Relaxed structures from a DFT study of F at the coincidence interface of Mo(110) with N-terminated wurtzite AlN(000-1)

They can include metastable forms and reference structures, such as a clean host or a free molecule. Learned potentials proposed many of the starting structures, and made any amorphous part.

A periodic cell (Al40FMo72N40), relaxed in r2SCAN with the first 32 atoms held:
153
Lattice="-2.7286 7.7175 0 -10.9142 0 0 -1.0442 -0.6612 23.7837" pbc="T T T"
N -10.884 4.419 20.343
N -5.427 4.419 20.343
N -8.123 -0.19 20.369
N -2.667 -0.19 20.369
N -10.875 1.337 20.422
N -5.418 1.337 20.422
N -8.164 2.907 20.392
N -2.707 2.907 20.392
N -13.583 5.993 20.377
N -8.126 5.993 20.377
Al -9.059 1.349 21.027
Al -3.602 1.349 21.027
Al -11.819 2.879 21.017
Al -6.362 2.879 21.017
Al -9.093 4.477 21.002
Al -3.636 4.477 21.002
Al -11.752 5.965 21.004
Al -6.295 5.965 21.004
Al -11.789 -0.212 21.061
Al -6.333 -0.212 21.061
Mo -10.664 1.088 23.52
Mo -5.207 1.088 23.52
Mo -7.94 1.014 23.633
Mo -2.483 1.014 23.633
Mo -8.805 3.602 23.628
Mo -3.348 3.602 23.628
Mo -9.786 6.134 23.608
Mo -4.329 6.134 23.608
Mo -11.526 3.683 23.651
Mo -6.069 3.683 23.651
Mo -12.526 6.201 23.652
Mo -7.07 6.201 23.652
Mo -10.55 0.419 2.008
Mo -7.829 0.41 1.986
Mo -5.09 0.42 2.009
Mo -2.373 0.413 1.989
Mo -11.438 2.972 1.995
Mo -8.727 2.97 2.006
Mo -5.983 2.971 1.997
Mo -3.269 2.97 2.005
Mo -12.371 5.548 2.02
Mo -6.912 5.55 2.018
Mo -9.625 5.562 2.03
Mo -4.169 5.563 2.027
Mo -9.644 1.682 4.216
Mo -6.918 1.687 4.232
Mo -4.189 1.68 4.22
Mo -1.466 1.688 4.235
Mo -10.558 4.256 4.232
Mo -7.825 4.253 4.228
Mo -5.097 4.258 4.237
Mo -2.372 4.256 4.223
Mo -11.472 6.834 4.226
Mo -8.742 6.833 4.228
Mo -6.015 6.833 4.227
Mo -3.287 6.838 4.227
Mo -7.846 0.39 6.441
Mo -6.022 2.948 6.436
Mo -11.477 2.956 6.426
Mo -8.754 2.966 6.449
Mo -12.399 5.526 6.439
Mo -4.224 5.531 6.449
Mo -10.577 0.39 6.454
Mo -5.107 0.385 6.455
Mo -2.391 0.393 6.456
Mo -3.297 2.962 6.465
Mo -9.667 5.532 6.452
Mo -6.931 5.53 6.455
Mo -6.961 1.679 8.642
Mo -7.84 4.232 8.637
Mo -2.401 4.23 8.632
Mo -9.696 1.679 8.675
Mo -4.243 1.673 8.684
Mo -1.52 1.664 8.694
Mo -10.567 4.233 8.664
Mo -5.116 4.255 8.681
Mo -11.491 6.813 8.66
Mo -8.756 6.812 8.683
Mo -6.038 6.826 8.719
Mo -3.314 6.808 8.666
Mo -10.755 0.313 10.832
Mo -7.855 0.417 10.791
Mo -2.359 0.438 10.839
Mo -9.613 5.422 10.84
Mo -12.364 5.511 10.767
Mo -5.271 0.343 10.903
Mo -8.878 2.893 10.891
Mo -6.154 2.932 10.882
Mo -11.585 2.955 10.881
Mo -3.406 2.95 10.889
Mo -4.186 5.424 10.853
Mo -6.846 5.567 10.855
N -10.96 6.507 11.928
N -8.956 1.405 12.809
N -3.484 1.408 12.774
N -0.872 -0.153 12.897
N -3.664 4.393 12.889
N -9.018 4.455 12.912
N -6.095 -0.049 12.984
N -11.702 2.867 13.022
N -6.284 2.913 13.022
N -6.305 5.976 12.977
Al -7.91 -0.057 13.437
Al -2.694 -0.165 13.519
Al -10.787 1.345 13.504
Al -8.055 2.931 13.545
Al -2.583 2.923 13.526
Al -5.43 4.437 13.541
F -12.204 5.406 13.496
Al -8.097 6.021 13.508
Al -5.265 1.466 13.55
Al -10.753 4.325 13.561
Al -2.949 5.957 13.583
N -8.113 -0.202 15.312
N -2.669 -0.151 15.403
N -10.817 1.348 15.402
N -5.345 1.392 15.439
N -8.113 2.899 15.425
N -2.65 2.923 15.413
N -10.81 4.444 15.441
N -5.389 4.46 15.442
N -13.647 6.013 15.446
N -8.116 5.991 15.409
Al -6.289 -0.174 15.977
Al -0.87 -0.154 16.028
Al -9.029 1.348 16
Al -3.569 1.384 16.043
Al -11.748 2.896 16.005
Al -6.303 2.91 16.022
Al -3.599 4.447 16.041
Al -9.02 4.454 16.029
Al -11.785 5.988 15.973
Al -6.314 6.006 16.002
N -11.786 -0.171 17.903
N -6.329 -0.178 17.869
N -9.054 1.351 17.89
N -3.598 1.366 17.92
N -11.786 2.888 17.895
N -6.335 2.892 17.908
N -3.597 4.448 17.912
N -9.048 4.451 17.906
N -11.786 5.998 17.862
N -6.325 6.002 17.887
Al -8.125 -0.188 18.488
Al -2.672 -0.181 18.499
Al -10.86 1.353 18.514
Al -5.41 1.352 18.51
Al -8.143 2.903 18.502
Al -2.68 2.909 18.51
Al -10.869 4.444 18.467
Al -5.417 4.444 18.477
Al -13.589 6.001 18.49
Al -8.13 6.001 18.49

A periodic cell (Al40FMo71N40), relaxed in r2SCAN with the first 32 atoms held:
152
Lattice="-2.7286 7.7175 0 -10.9142 0 0 -1.0442 -0.6612 23.7837" pbc="T T T"
N -10.884 4.419 20.343
N -5.427 4.419 20.343
N -8.123 -0.19 20.369
N -2.667 -0.19 20.369
N -10.875 1.337 20.422
N -5.418 1.337 20.422
N -8.164 2.907 20.392
N -2.707 2.907 20.392
N -13.583 5.993 20.377
N -8.126 5.993 20.377
Al -9.059 1.349 21.027
Al -3.602 1.349 21.027
Al -11.819 2.879 21.017
Al -6.362 2.879 21.017
Al -9.093 4.477 21.002
Al -3.636 4.477 21.002
Al -11.752 5.965 21.004
Al -6.295 5.965 21.004
Al -11.789 -0.212 21.061
Al -6.333 -0.212 21.061
Mo -10.664 1.088 23.52
Mo -5.207 1.088 23.52
Mo -7.94 1.014 23.633
Mo -2.483 1.014 23.633
Mo -8.805 3.602 23.628
Mo -3.348 3.602 23.628
Mo -9.786 6.134 23.608
Mo -4.329 6.134 23.608
Mo -11.526 3.683 23.651
Mo -6.069 3.683 23.651
Mo -12.526 6.201 23.652
Mo -7.07 6.201 23.652
Mo -10.512 0.44 2.017
Mo -7.793 0.434 2.001
Mo -5.053 0.444 2.021
Mo -2.338 0.435 2
Mo -11.405 2.995 2.012
Mo -8.69 2.99 2.016
Mo -5.944 2.994 2.01
Mo -3.235 2.993 2.018
Mo -12.334 5.57 2.026
Mo -9.588 5.584 2.039
Mo -6.876 5.569 2.034
Mo -4.133 5.584 2.04
Mo -9.583 1.714 4.239
Mo -1.405 1.716 4.249
Mo -11.406 6.865 4.248
Mo -8.68 6.866 4.243
Mo -3.222 6.862 4.245
Mo -6.854 1.717 4.261
Mo -4.125 1.714 4.251
Mo -10.495 4.287 4.255
Mo -7.765 4.291 4.251
Mo -5.035 4.284 4.259
Mo -2.313 4.285 4.253
Mo -5.956 6.864 4.259
Mo -10.486 0.426 6.482
Mo -7.749 0.434 6.473
Mo -5.018 0.449 6.504
Mo -2.294 0.422 6.478
Mo -11.392 3.004 6.454
Mo -8.663 3.008 6.48
Mo -5.94 3.012 6.471
Mo -3.2 3.008 6.506
Mo -12.309 5.562 6.477
Mo -9.567 5.588 6.488
Mo -6.839 5.575 6.484
Mo -4.124 5.573 6.484
Mo -9.569 1.723 8.656
Mo -6.844 1.728 8.746
Mo -1.396 1.664 8.695
Mo -10.477 4.297 8.684
Mo -7.763 4.291 8.707
Mo -5.014 4.285 8.716
Mo -2.271 4.261 8.681
Mo -3.175 6.832 8.716
Mo -11.35 6.898 8.717
Mo -8.642 6.857 8.711
Mo -5.913 6.875 8.715
Mo -4.12 1.728 8.755
Mo -11.41 2.882 10.844
Mo -4.947 0.45 10.9
Mo -2.247 0.397 10.871
Mo -10.525 0.455 10.916
Mo -7.704 0.515 10.867
Mo -8.812 2.982 10.882
Mo -6.047 3.02 10.936
F -2.398 3.959 10.944
Mo -4.189 5.502 10.914
Mo -9.52 5.556 10.912
Mo -6.663 5.606 10.929
Mo -12.03 5.739 10.873
N -3.66 1.274 12.735
N -6.414 -0.197 12.801
N -0.927 -0.132 12.827
N -9.056 1.351 12.779
N -11.849 2.91 12.937
N -9.112 4.417 12.86
N -3.745 4.547 12.938
N -6.33 2.901 13.031
N -11.884 5.961 13.024
N -6.443 5.955 13.039
Al -2.794 2.932 13.34
Al -8.211 -0.216 13.501
Al -2.755 -0.215 13.512
Al -5.452 1.337 13.498
Al -10.923 1.401 13.492
Al -8.134 2.895 13.531
Al -10.933 4.427 13.503
Al -13.682 6.012 13.522
Al -8.225 5.974 13.515
Al -5.474 4.457 13.578
N -2.742 2.896 15.313
N -8.171 -0.172 15.39
N -2.711 -0.18 15.394
N -5.435 1.333 15.385
N -10.888 1.354 15.376
N -8.183 2.894 15.406
N -10.9 4.437 15.404
N -13.645 6.007 15.413
N -8.208 5.988 15.402
N -5.458 4.441 15.463
Al -6.372 -0.187 16.006
Al -0.908 -0.177 16.003
Al -9.1 1.356 16.009
Al -3.632 1.368 15.984
Al -11.849 2.895 15.954
Al -6.364 2.883 16
Al -9.107 4.439 16.008
Al -3.636 4.44 15.976
Al -11.828 5.989 15.975
Al -6.381 5.993 15.993
N -6.359 -0.185 17.889
N -0.902 -0.181 17.887
N -9.099 1.355 17.899
N -3.638 1.361 17.885
N -11.833 2.883 17.867
N -6.37 2.876 17.895
N -9.088 4.442 17.892
N -3.624 4.443 17.877
N -11.814 5.99 17.871
N -6.365 5.995 17.883
Al -8.161 -0.19 18.485
Al -2.704 -0.184 18.482
Al -5.437 1.345 18.506
Al -10.902 1.351 18.503
Al -8.175 2.9 18.496
Al -2.718 2.904 18.49
Al -10.906 4.433 18.459
Al -5.441 4.436 18.455
Al -13.617 5.991 18.478
Al -8.163 5.99 18.488

A slab (Al40FMo72N40, net moment 6.3 μB), relaxed in r2SCAN with the first 32 atoms held:
153
Lattice="-2.7286 7.7175 0 -10.9142 0 0 0 0 34.56" pbc="T T F"
N -8.164 2.907 13.831
N -2.707 2.907 13.831
N -10.884 4.419 13.782
N -5.427 4.419 13.782
N -8.126 5.993 13.817
N -2.669 5.993 13.817
N -10.852 7.528 13.809
N -5.396 7.528 13.809
N -10.875 1.337 13.861
N -5.418 1.337 13.861
Al -9.093 4.477 14.441
Al -3.636 4.477 14.441
Al -11.752 5.965 14.443
Al -6.295 5.965 14.443
Al -9.059 1.349 14.467
Al -3.602 1.349 14.467
Al -11.819 2.879 14.457
Al -6.362 2.879 14.457
Al -9.062 7.506 14.5
Al -3.604 7.506 14.5
Mo -10.664 1.088 16.959
Mo -5.207 1.088 16.959
Mo -9.786 6.134 17.048
Mo -4.329 6.134 17.048
Mo -7.94 1.014 17.072
Mo -2.483 1.014 17.072
Mo -8.805 3.602 17.067
Mo -3.348 3.602 17.067
Mo -11.526 3.683 17.09
Mo -6.069 3.683 17.09
Mo -12.526 6.201 17.091
Mo -7.07 6.201 17.091
N -11.809 2.896 6.503
N -6.351 2.896 6.503
N -9.08 7.528 6.5
N -3.622 7.528 6.5
N -9.083 1.353 6.62
N -3.626 1.353 6.619
N -9.078 4.442 6.627
N -3.621 4.442 6.627
N -11.805 5.981 6.627
N -6.348 5.981 6.627
Al -10.947 1.353 6.898
Al -5.49 1.353 6.898
Al -8.089 2.896 6.956
Al -2.632 2.896 6.956
Al -10.915 4.376 6.964
Al -5.458 4.376 6.963
Al -8.186 6.047 6.956
Al -2.729 6.047 6.956
Al -10.817 7.528 6.954
Al -5.36 7.528 6.954
N -10.861 1.353 8.888
N -5.403 1.353 8.888
N -8.159 2.893 8.902
N -2.702 2.893 8.902
N -10.865 4.452 8.907
N -5.407 4.452 8.907
N -8.134 5.968 8.897
N -2.677 5.968 8.897
N -10.886 7.531 8.9
N -5.429 7.531 8.9
Al -9.081 1.353 9.442
Al -3.624 1.353 9.442
Al -11.793 2.887 9.399
Al -6.336 2.887 9.399
Al -9.064 4.439 9.443
Al -3.607 4.439 9.443
Al -11.794 5.987 9.441
Al -6.337 5.987 9.441
Al -9.06 7.531 9.394
Al -3.603 7.531 9.394
N -11.809 2.884 11.345
N -6.352 2.884 11.345
N -9.069 7.527 11.333
N -3.612 7.527 11.333
N -9.077 1.354 11.369
N -3.62 1.354 11.369
N -9.072 4.445 11.358
N -3.615 4.445 11.358
N -11.799 5.987 11.354
N -6.342 5.987 11.354
Al -10.883 1.344 11.901
Al -5.426 1.344 11.901
Al -8.156 2.901 11.903
Al -2.699 2.9 11.903
Al -10.887 4.43 11.88
Al -5.43 4.43 11.88
Al -8.147 5.992 11.896
Al -2.69 5.992 11.896
Al -10.867 7.529 11.895
Al -5.41 7.529 11.895
Mo -9.752 2.329 19.232
Mo -7.006 2.326 19.226
Mo -4.295 2.329 19.232
Mo -1.547 2.326 19.225
Mo -7.94 4.907 19.247
Mo -2.482 4.907 19.246
Mo -11.583 7.489 19.214
Mo -8.841 7.492 19.232
Mo -6.125 7.489 19.214
Mo -3.384 7.491 19.232
Mo -10.65 4.918 19.254
Mo -5.195 4.917 19.253
Mo -5.203 1.05 21.462
Mo -10.656 1.051 21.461
Mo -7.931 1.053 21.462
Mo -2.474 1.052 21.459
Mo -11.568 3.623 21.469
Mo -8.836 3.617 21.465
Mo -6.112 3.624 21.468
Mo -3.38 3.617 21.463
Mo -12.481 6.198 21.467
Mo -9.754 6.202 21.465
Mo -7.025 6.197 21.467
Mo -4.296 6.203 21.461
Mo -9.744 2.336 23.705
Mo -7.022 2.335 23.701
Mo -4.29 2.34 23.696
Mo -1.563 2.336 23.693
Mo -10.658 4.906 23.698
Mo -7.932 4.914 23.697
Mo -5.204 4.906 23.694
Mo -2.478 4.918 23.694
Mo -11.57 7.484 23.7
Mo -8.843 7.485 23.698
Mo -6.113 7.483 23.694
Mo -3.388 7.485 23.693
Mo -5.201 1.052 25.936
Mo -2.474 1.055 25.937
Mo -11.572 3.629 25.919
Mo -6.099 3.625 25.935
Mo -3.384 3.626 25.934
Mo -12.474 6.189 25.931
Mo -9.754 6.193 25.933
Mo -7.023 6.192 25.932
Mo -4.292 6.201 25.938
Mo -10.652 1.05 25.953
Mo -7.928 1.048 25.962
Mo -8.837 3.611 25.957
Mo -7.914 4.919 28.048
Mo -2.471 4.91 28.049
Mo -6.96 2.311 28.109
Mo -4.328 2.341 28.069
Mo -1.531 2.334 28.059
Mo -9.824 2.376 28.088
Mo -10.652 4.925 28.066
Mo -5.197 4.898 28.065
Mo -8.784 7.443 28.056
Mo -11.541 7.455 28.097
Mo -6.099 7.486 28.065
Mo -3.406 7.469 28.055
F -8.547 1.501 29.552

A slab (Al40FMo72N40, net moment 6.3 μB), relaxed in r2SCAN with the first 32 atoms held:
153
Lattice="-2.7286 7.7175 0 -10.9142 0 0 0 0 34.56" pbc="T T F"
N -8.164 2.907 13.831
N -2.707 2.907 13.831
N -10.884 4.419 13.782
N -5.427 4.419 13.782
N -8.126 5.993 13.817
N -2.669 5.993 13.817
N -10.852 7.528 13.809
N -5.396 7.528 13.809
N -10.875 1.337 13.861
N -5.418 1.337 13.861
Al -9.093 4.477 14.441
Al -3.636 4.477 14.441
Al -11.752 5.965 14.443
Al -6.295 5.965 14.443
Al -9.059 1.349 14.467
Al -3.602 1.349 14.467
Al -11.819 2.879 14.457
Al -6.362 2.879 14.457
Al -9.062 7.506 14.5
Al -3.604 7.506 14.5
Mo -10.664 1.088 16.959
Mo -5.207 1.088 16.959
Mo -9.786 6.134 17.048
Mo -4.329 6.134 17.048
Mo -7.94 1.014 17.072
Mo -2.483 1.014 17.072
Mo -8.805 3.602 17.067
Mo -3.348 3.602 17.067
Mo -11.526 3.683 17.09
Mo -6.069 3.683 17.09
Mo -12.526 6.201 17.091
Mo -7.07 6.201 17.091
N -11.808 2.896 6.504
N -6.351 2.896 6.504
N -9.079 7.528 6.5
N -3.622 7.528 6.5
N -9.083 1.353 6.619
N -3.626 1.353 6.619
N -9.078 4.442 6.627
N -3.621 4.442 6.627
N -11.805 5.981 6.627
N -6.348 5.981 6.627
Al -10.947 1.353 6.898
Al -5.49 1.353 6.898
Al -8.089 2.896 6.956
Al -2.632 2.896 6.956
Al -10.915 4.377 6.964
Al -5.458 4.377 6.964
Al -8.186 6.047 6.956
Al -2.728 6.047 6.956
Al -10.817 7.528 6.954
Al -5.36 7.528 6.954
N -10.861 1.353 8.888
N -5.404 1.353 8.888
N -8.159 2.894 8.902
N -2.701 2.894 8.902
N -10.865 4.452 8.907
N -5.407 4.452 8.907
N -8.134 5.968 8.897
N -2.677 5.968 8.897
N -10.886 7.531 8.899
N -5.428 7.531 8.899
Al -9.081 1.353 9.441
Al -3.624 1.353 9.441
Al -11.793 2.887 9.399
Al -6.336 2.887 9.399
Al -9.064 4.439 9.443
Al -3.607 4.439 9.443
Al -11.794 5.987 9.441
Al -6.337 5.987 9.441
Al -9.06 7.531 9.394
Al -3.603 7.531 9.394
N -11.809 2.884 11.345
N -6.352 2.884 11.345
N -9.069 7.527 11.333
N -3.612 7.527 11.333
N -9.077 1.354 11.368
N -3.62 1.354 11.368
N -9.072 4.445 11.358
N -3.615 4.445 11.358
N -11.799 5.987 11.354
N -6.342 5.987 11.354
Al -10.883 1.344 11.902
Al -5.426 1.344 11.902
Al -8.156 2.9 11.903
Al -2.699 2.9 11.903
Al -10.887 4.431 11.88
Al -5.43 4.431 11.881
Al -8.147 5.992 11.896
Al -2.69 5.992 11.896
Al -10.867 7.529 11.895
Al -5.41 7.529 11.895
Mo -9.751 2.329 19.232
Mo -7.006 2.326 19.226
Mo -4.295 2.328 19.231
Mo -1.547 2.327 19.227
Mo -7.939 4.908 19.246
Mo -2.482 4.906 19.246
Mo -11.583 7.488 19.214
Mo -8.841 7.491 19.231
Mo -6.125 7.489 19.214
Mo -3.384 7.492 19.233
Mo -10.65 4.918 19.253
Mo -5.194 4.918 19.255
Mo -10.657 1.05 21.462
Mo -7.931 1.053 21.462
Mo -5.202 1.052 21.462
Mo -2.474 1.051 21.463
Mo -11.567 3.621 21.468
Mo -8.837 3.617 21.465
Mo -6.112 3.624 21.467
Mo -3.379 3.619 21.466
Mo -12.48 6.198 21.467
Mo -9.754 6.201 21.464
Mo -7.024 6.197 21.466
Mo -4.296 6.201 21.459
Mo -9.746 2.337 23.705
Mo -7.023 2.337 23.702
Mo -4.292 2.339 23.697
Mo -1.563 2.336 23.694
Mo -10.66 4.907 23.699
Mo -7.928 4.913 23.696
Mo -5.202 4.909 23.698
Mo -2.476 4.913 23.693
Mo -11.572 7.484 23.696
Mo -8.841 7.485 23.696
Mo -6.111 7.484 23.692
Mo -3.385 7.482 23.696
Mo -10.668 1.053 25.944
Mo -5.207 1.058 25.932
Mo -2.476 1.051 25.941
Mo -11.565 3.619 25.931
Mo -6.103 3.625 25.942
Mo -3.381 3.624 25.939
Mo -12.478 6.198 25.939
Mo -9.749 6.197 25.912
Mo -7.023 6.195 25.937
Mo -4.293 6.198 25.941
Mo -7.935 1.061 25.958
Mo -8.835 3.612 25.955
Mo -7.921 4.965 28.026
Mo -11.577 7.426 28.025
Mo -6.982 2.283 28.139
Mo -4.332 2.345 28.071
Mo -1.525 2.333 28.071
Mo -9.791 2.396 28.138
Mo -10.648 4.9 28.052
Mo -5.189 4.906 28.067
Mo -2.49 4.896 28.056
Mo -8.845 7.488 28.052
Mo -6.098 7.498 28.056
Mo -3.399 7.482 28.066
F -8.395 2.295 29.733

A slab (Al40FMo71N40, net moment 6.3 μB), relaxed in r2SCAN with the first 32 atoms held:
152
Lattice="-2.7286 7.7175 0 -10.9142 0 0 0 0 34.56" pbc="T T F"
N -8.164 2.907 13.831
N -2.707 2.907 13.831
N -10.884 4.419 13.782
N -5.427 4.419 13.782
N -8.126 5.993 13.817
N -2.669 5.993 13.817
N -10.852 7.528 13.809
N -5.396 7.528 13.809
N -10.875 1.337 13.861
N -5.418 1.337 13.861
Al -9.093 4.477 14.441
Al -3.636 4.477 14.441
Al -11.752 5.965 14.443
Al -6.295 5.965 14.443
Al -9.059 1.349 14.467
Al -3.602 1.349 14.467
Al -11.819 2.879 14.457
Al -6.362 2.879 14.457
Al -9.062 7.506 14.5
Al -3.604 7.506 14.5
Mo -10.664 1.088 16.959
Mo -5.207 1.088 16.959
Mo -9.786 6.134 17.048
Mo -4.329 6.134 17.048
Mo -7.94 1.014 17.072
Mo -2.483 1.014 17.072
Mo -8.805 3.602 17.067
Mo -3.348 3.602 17.067
Mo -11.526 3.683 17.09
Mo -6.069 3.683 17.09
Mo -12.526 6.201 17.091
Mo -7.07 6.201 17.091
N -11.808 2.896 6.503
N -6.351 2.896 6.503
N -9.079 7.529 6.5
N -3.622 7.529 6.5
N -9.083 1.353 6.619
N -3.626 1.353 6.619
N -9.078 4.442 6.627
N -3.621 4.442 6.627
N -11.805 5.981 6.626
N -6.347 5.981 6.626
Al -10.947 1.353 6.898
Al -5.49 1.353 6.898
Al -8.089 2.896 6.956
Al -2.632 2.896 6.956
Al -10.915 4.377 6.963
Al -5.458 4.377 6.963
Al -8.186 6.047 6.955
Al -2.728 6.047 6.955
Al -10.817 7.528 6.954
Al -5.359 7.528 6.953
N -10.86 1.353 8.888
N -5.403 1.353 8.888
N -8.158 2.893 8.901
N -2.701 2.893 8.901
N -10.865 4.452 8.907
N -5.407 4.452 8.907
N -8.134 5.968 8.897
N -2.677 5.968 8.897
N -10.886 7.531 8.899
N -5.428 7.531 8.899
Al -9.081 1.353 9.441
Al -3.623 1.353 9.441
Al -11.793 2.887 9.399
Al -6.336 2.887 9.399
Al -9.064 4.439 9.443
Al -3.607 4.439 9.443
Al -11.794 5.987 9.441
Al -6.337 5.987 9.441
Al -9.06 7.531 9.393
Al -3.603 7.531 9.393
N -11.809 2.884 11.345
N -6.352 2.884 11.345
N -9.069 7.527 11.333
N -3.612 7.527 11.333
N -9.077 1.354 11.368
N -3.62 1.354 11.368
N -9.072 4.445 11.358
N -3.615 4.445 11.358
N -11.799 5.987 11.354
N -6.342 5.987 11.354
Al -10.883 1.344 11.902
Al -5.426 1.344 11.902
Al -8.156 2.901 11.903
Al -2.699 2.901 11.903
Al -10.887 4.43 11.88
Al -5.429 4.43 11.88
Al -8.147 5.992 11.896
Al -2.69 5.992 11.896
Al -10.867 7.529 11.895
Al -5.41 7.529 11.895
Mo -9.752 2.329 19.233
Mo -7.004 2.322 19.227
Mo -4.296 2.328 19.231
Mo -1.551 2.326 19.227
Mo -7.938 4.905 19.244
Mo -2.483 4.905 19.244
Mo -11.585 7.486 19.214
Mo -8.841 7.491 19.229
Mo -6.128 7.487 19.218
Mo -3.385 7.493 19.23
Mo -10.65 4.918 19.253
Mo -5.195 4.917 19.257
Mo -7.924 1.048 21.461
Mo -10.661 1.051 21.459
Mo -5.199 1.052 21.471
Mo -2.477 1.053 21.46
Mo -11.577 3.627 21.47
Mo -8.834 3.615 21.46
Mo -6.108 3.623 21.466
Mo -3.382 3.615 21.473
Mo -12.482 6.201 21.46
Mo -9.752 6.196 21.453
Mo -7.029 6.2 21.471
Mo -4.293 6.197 21.468
Mo -9.751 2.336 23.682
Mo -7.021 2.337 23.697
Mo -4.292 2.334 23.714
Mo -1.569 2.332 23.701
Mo -10.657 4.905 23.679
Mo -7.929 4.912 23.695
Mo -5.207 4.904 23.7
Mo -2.483 4.899 23.712
Mo -11.569 7.471 23.68
Mo -8.837 7.494 23.708
Mo -6.108 7.482 23.696
Mo -3.392 7.481 23.692
Mo -10.658 1.043 25.902
Mo -7.941 1.06 25.938
Mo -11.567 3.625 25.947
Mo -8.847 3.619 25.912
Mo -6.092 3.609 25.949
Mo -12.484 6.206 25.916
Mo -9.746 6.203 25.936
Mo -7.013 6.195 25.914
Mo -4.291 6.201 25.932
Mo -5.191 1.052 25.953
Mo -2.487 1.076 25.964
Mo -3.382 3.644 25.961
Mo -7.08 2.297 28.009
Mo -10.615 4.909 28.024
Mo -8.862 7.433 28.003
Mo -11.633 7.462 28.035
Mo -9.781 2.333 28.05
Mo -1.499 2.334 28.072
Mo -7.931 4.86 28.059
Mo -2.503 4.925 28.087
Mo -5.308 5.031 28.061
Mo -6.081 7.389 28.051
Mo -3.366 7.494 28.058
F -2.648 3.34 29.484

A slab (Al40FMo72N40, net moment 1.2 μB), relaxed in r2SCAN with the first 32 atoms held:
153
Lattice="-2.7286 7.7175 0 -10.9142 0 0 0 0 34.56" pbc="T T F"
N -8.164 2.907 13.831
N -2.707 2.907 13.831
N -10.884 4.419 13.782
N -5.427 4.419 13.782
N -8.126 5.993 13.817
N -2.669 5.993 13.817
N -10.852 7.528 13.809
N -5.396 7.528 13.809
N -10.875 1.337 13.861
N -5.418 1.337 13.861
Al -9.093 4.477 14.441
Al -3.636 4.477 14.441
Al -11.752 5.965 14.443
Al -6.295 5.965 14.443
Al -9.059 1.349 14.467
Al -3.602 1.349 14.467
Al -11.819 2.879 14.457
Al -6.362 2.879 14.457
Al -9.062 7.506 14.5
Al -3.604 7.506 14.5
Mo -10.664 1.088 16.959
Mo -5.207 1.088 16.959
Mo -9.786 6.134 17.048
Mo -4.329 6.134 17.048
Mo -7.94 1.014 17.072
Mo -2.483 1.014 17.072
Mo -8.805 3.602 17.067
Mo -3.348 3.602 17.067
Mo -11.526 3.683 17.09
Mo -6.069 3.683 17.09
Mo -12.526 6.201 17.091
Mo -7.07 6.201 17.091
F -3.588 1.355 5.009
N -3.625 1.353 6.495
N -11.806 2.895 6.513
N -6.352 2.896 6.51
N -9.08 7.529 6.511
N -3.62 7.527 6.506
N -9.083 1.352 6.623
N -9.078 4.44 6.629
N -3.624 4.441 6.625
N -11.803 5.979 6.631
N -6.348 5.984 6.624
Al -10.946 1.351 6.899
Al -5.502 1.356 6.91
Al -8.088 2.895 6.957
Al -2.626 2.904 6.955
Al -10.914 4.374 6.968
Al -5.461 4.375 6.961
Al -8.188 6.046 6.955
Al -2.729 6.047 6.957
Al -10.817 7.528 6.959
Al -5.351 7.521 6.954
N -10.86 1.352 8.892
N -5.393 1.353 8.88
N -8.159 2.893 8.904
N -2.709 2.884 8.888
N -10.865 4.453 8.911
N -5.406 4.456 8.906
N -8.133 5.967 8.896
N -2.677 5.964 8.898
N -10.885 7.532 8.904
N -5.436 7.541 8.887
Al -9.082 1.354 9.444
Al -11.797 2.885 9.393
Al -6.333 2.886 9.392
Al -9.064 4.439 9.445
Al -3.606 4.435 9.442
Al -11.794 5.988 9.443
Al -6.336 5.992 9.439
Al -9.057 7.534 9.39
Al -3.606 7.53 9.386
Al -3.625 1.353 9.463
N -11.811 2.884 11.343
N -6.351 2.884 11.342
N -9.068 7.528 11.332
N -3.614 7.526 11.33
N -9.077 1.354 11.371
N -3.62 1.354 11.377
N -9.072 4.446 11.36
N -3.614 4.443 11.357
N -11.799 5.987 11.356
N -6.341 5.988 11.353
Al -10.885 1.343 11.898
Al -5.428 1.345 11.904
Al -8.156 2.901 11.902
Al -2.698 2.902 11.907
Al -10.887 4.43 11.879
Al -5.43 4.43 11.878
Al -8.146 5.993 11.895
Al -2.691 5.992 11.894
Al -10.866 7.529 11.894
Al -5.408 7.527 11.898
Mo -9.752 2.329 19.231
Mo -7.005 2.326 19.226
Mo -4.295 2.329 19.231
Mo -1.548 2.326 19.226
Mo -7.94 4.907 19.246
Mo -2.482 4.907 19.246
Mo -11.582 7.489 19.214
Mo -8.84 7.492 19.232
Mo -6.125 7.489 19.214
Mo -3.383 7.492 19.232
Mo -10.651 4.918 19.253
Mo -5.194 4.918 19.253
Mo -10.658 1.049 21.461
Mo -5.201 1.05 21.461
Mo -7.931 1.052 21.461
Mo -2.473 1.052 21.461
Mo -11.569 3.624 21.466
Mo -8.837 3.618 21.464
Mo -6.112 3.624 21.466
Mo -3.38 3.618 21.464
Mo -12.481 6.197 21.467
Mo -9.754 6.201 21.463
Mo -7.024 6.197 21.467
Mo -4.296 6.201 21.463
Mo -9.748 2.339 23.698
Mo -7.021 2.336 23.695
Mo -4.291 2.339 23.698
Mo -1.564 2.336 23.695
Mo -10.659 4.907 23.699
Mo -7.932 4.913 23.697
Mo -5.202 4.907 23.699
Mo -2.475 4.913 23.697
Mo -11.569 7.484 23.696
Mo -8.842 7.483 23.696
Mo -6.112 7.484 23.696
Mo -3.385 7.483 23.696
Mo -10.66 1.052 25.938
Mo -7.931 1.051 25.939
Mo -5.203 1.052 25.938
Mo -2.474 1.051 25.939
Mo -11.569 3.626 25.938
Mo -8.84 3.622 25.938
Mo -6.112 3.626 25.938
Mo -3.383 3.622 25.938
Mo -12.479 6.196 25.937
Mo -9.75 6.197 25.939
Mo -7.022 6.196 25.937
Mo -4.293 6.197 25.939
Mo -9.751 2.34 28.063
Mo -7.021 2.338 28.063
Mo -4.293 2.34 28.063
Mo -1.564 2.338 28.063
Mo -10.659 4.909 28.063
Mo -7.931 4.911 28.064
Mo -5.202 4.909 28.063
Mo -2.474 4.911 28.064
Mo -11.57 7.483 28.063
Mo -8.84 7.481 28.063
Mo -6.113 7.483 28.063
Mo -3.383 7.481 28.063
